Crystal record: KCaAt3 (P63/mmc)

KCaAt3 was modelled from CsCaAt3 (P63/mmc; itself a constructed crystal) by replacing Cs by K.

Method
We optimised the atoms and lattice with plane-wave r2SCAN in our DFT code, keeping the symmetry. We then ran the hybrid HSE06 (VASP) on the result. For comparison we relaxed it with PBEsol (our DFT code) and the machine-learned potential PET-MAD-S 1.6.

Computing times, on virtual CPUs of a shared AMD EPYC server
Method | k-points | One run
r2SCAN (our DFT code) | 3×3×3 | 52 s on 2 CPUs
PBEsol (our DFT code) | 3×3×3 | 54 s on 1 CPU
r2SCAN+D3(BJ)-ATM (our DFT code) | 3×3×3 | 24 s on 2 CPUs
HLE17 (VASP) | 3×3×3 | not given
HSE06 (VASP) | 2×2×2 | not given
DD-r2SCANH (VASP) | 2×2×2 | not given
PET-MAD-S 1.6 | n/a | under 1 s on 1 CPU
One run is the wall time to compute the 10-atom cell from scratch, at fixed geometry with those k-points, plus any analysis of its bands, orbitals and charges, which differs between methods. One run of DD-r2SCANH (VASP) leaves out the run for its permittivity.

Spin-orbit coupling splits the 6p bands of At by 2 eV or more, so the gaps, masses and densities of states of a method without it are rough.

Structure
The crystal is hexagonal, P63/mmc (No. 194), with a = 8.604 Å, c = 7.695 Å. Its sites are Ca 2a (0, 0, 0); K 2d (2/3, 1/3, 1/4); At 6h (0.1722, 0.3444, 1/4).

Properties
Property | r2SCAN | HSE06 | PBEsol | PET-MAD-S 1.6
Band gap (eV) | 2.88 | 3.15 | 2.18 | n/a
Formation energy (eV/atom) | −1.749 | n/a | −1.453 | −1.642
Volume per atom (Å³) | 49.34 | n/a | 46.52 | 48.41
Harmonic-mean electron mass (m_e) | 0.284 | n/a | 0.246 | n/a
Harmonic-mean hole mass (m_e) | 0.88 | n/a | 0.77 | n/a
Long-wavelength refractive index | 1.87 | n/a | 2.01 | n/a
Highest TO phonon at Γ (cm⁻¹) | 227 | n/a | 230 | 221

In r2SCAN the gap is direct; the valence edge is mainly At p; the conduction edge is mainly K s. HLE17 in the program VASP disagrees on the harmonic-mean electron mass, giving 1.062 m_e. The hybrid DD-r2SCANH in the program VASP disagrees on the band gap, giving 4.34 eV.

Stability
At 0 K, r2SCAN finds it unstable, with imaginary vibration at the zone centre (down to 36i cm⁻¹).